Relaxed structures: Cmcm Sr2Ta2O7(010) on I-42d CuInSe2(110)

2 cells of Sr2Ta2O7(010) on 1 of CuInSe2(110), with [10-1] along [1-11]; the film is strained by +3.5% and +2.1% in the plane and −1.8% along its normal. The learned potential PET-MAD placed the film on the substrate, for up to three pairs of terminations. DFT then relaxed up to 6 Å on each side of the interface, with the rest of the substrate held and the rest of the film rigid, and the same atoms of each slab alone.

The strained slab of Cmcm Sr2Ta2O7(010) alone (56 O, 16 Sr and 16 Ta atoms), relaxed in r2SCAN+rVV10:
88
Lattice="7.1032 0 0 -2.3901 6.689 0 0 0 38.4" pbc="T T F"
O 6.261 0.575 7.022
O 1.514 3.92 7.022
O 3.902 2.241 7.189
O -0.845 5.585 7.189
Sr -0.784 3.042 7.512
Sr 1.572 6.387 7.514
Ta 2.669 3.119 8.2
Ta -2.077 6.464 8.2
O 1.395 1.498 8.522
O 3.752 4.843 8.522
O 6.06 0.71 9.82
O 1.314 4.054 9.82
O 3.652 2.406 9.967
O -1.095 5.751 9.967
Sr 1.386 1.521 11.103
Ta 4.936 1.536 11.099
Ta 0.189 4.881 11.099
Sr 3.743 4.865 11.103
O -1.011 3.187 11.267
O 1.345 6.532 11.267
O 6.089 0.685 12.569
O 3.722 2.358 12.572
O 1.343 4.029 12.569
O -1.025 5.703 12.572
O 1.356 1.522 13.843
O 3.712 4.866 13.843
Sr -1.019 3.197 14.015
Ta 2.532 3.196 14.038
Ta -2.215 6.54 14.038
Sr 1.337 6.542 14.015
O 6.077 0.715 15.242
O 3.728 2.334 15.247
O 1.33 4.059 15.242
O -1.019 5.678 15.247
O -1.017 3.195 16.589
O 1.339 6.539 16.589
Ta 4.907 1.525 16.856
Ta 0.161 4.87 16.856
O 6.017 0.725 18.113
O 3.793 2.325 18.109
O 1.271 4.069 18.113
O -0.954 5.669 18.109
Sr 1.352 1.526 18.203
Sr 3.709 4.87 18.203
Sr 4.902 1.524 20.277
Sr 0.156 4.868 20.277
O 2.463 0.725 20.369
O 0.24 2.325 20.374
O 4.82 4.069 20.369
O 2.597 5.67 20.374
Ta 1.351 1.521 21.627
Ta 3.708 4.865 21.627
O 2.535 3.194 21.894
O -2.212 6.538 21.894
O 2.526 0.714 23.241
O 0.179 2.331 23.24
O 4.882 4.059 23.241
O 2.536 5.676 23.24
Ta -1.019 3.197 24.446
Ta 1.338 6.542 24.446
Sr 2.533 3.196 24.465
Sr -2.214 6.541 24.465
O 4.905 1.523 24.641
O 0.158 4.867 24.641
O 2.544 0.686 25.917
O 0.164 2.357 25.914
O 4.9 4.031 25.917
O 2.521 5.702 25.914
O 2.534 3.194 27.188
O -2.213 6.539 27.188
Ta 1.358 1.533 27.378
Sr 4.904 1.535 27.387
Sr 0.158 4.879 27.387
Ta 3.714 4.877 27.378
O 2.555 0.676 28.589
O 0.155 2.368 28.593
O 4.911 4.021 28.589
O 2.511 5.712 28.593
O 4.906 1.525 29.968
O 0.16 4.869 29.968
Ta -1.024 3.203 30.294
Ta 1.332 6.548 30.294
Sr 2.521 3.206 30.921
Sr -2.226 6.55 30.921
O 2.518 0.703 31.376
O 0.171 2.356 31.385
O 4.875 4.048 31.376
O 2.528 5.701 31.385
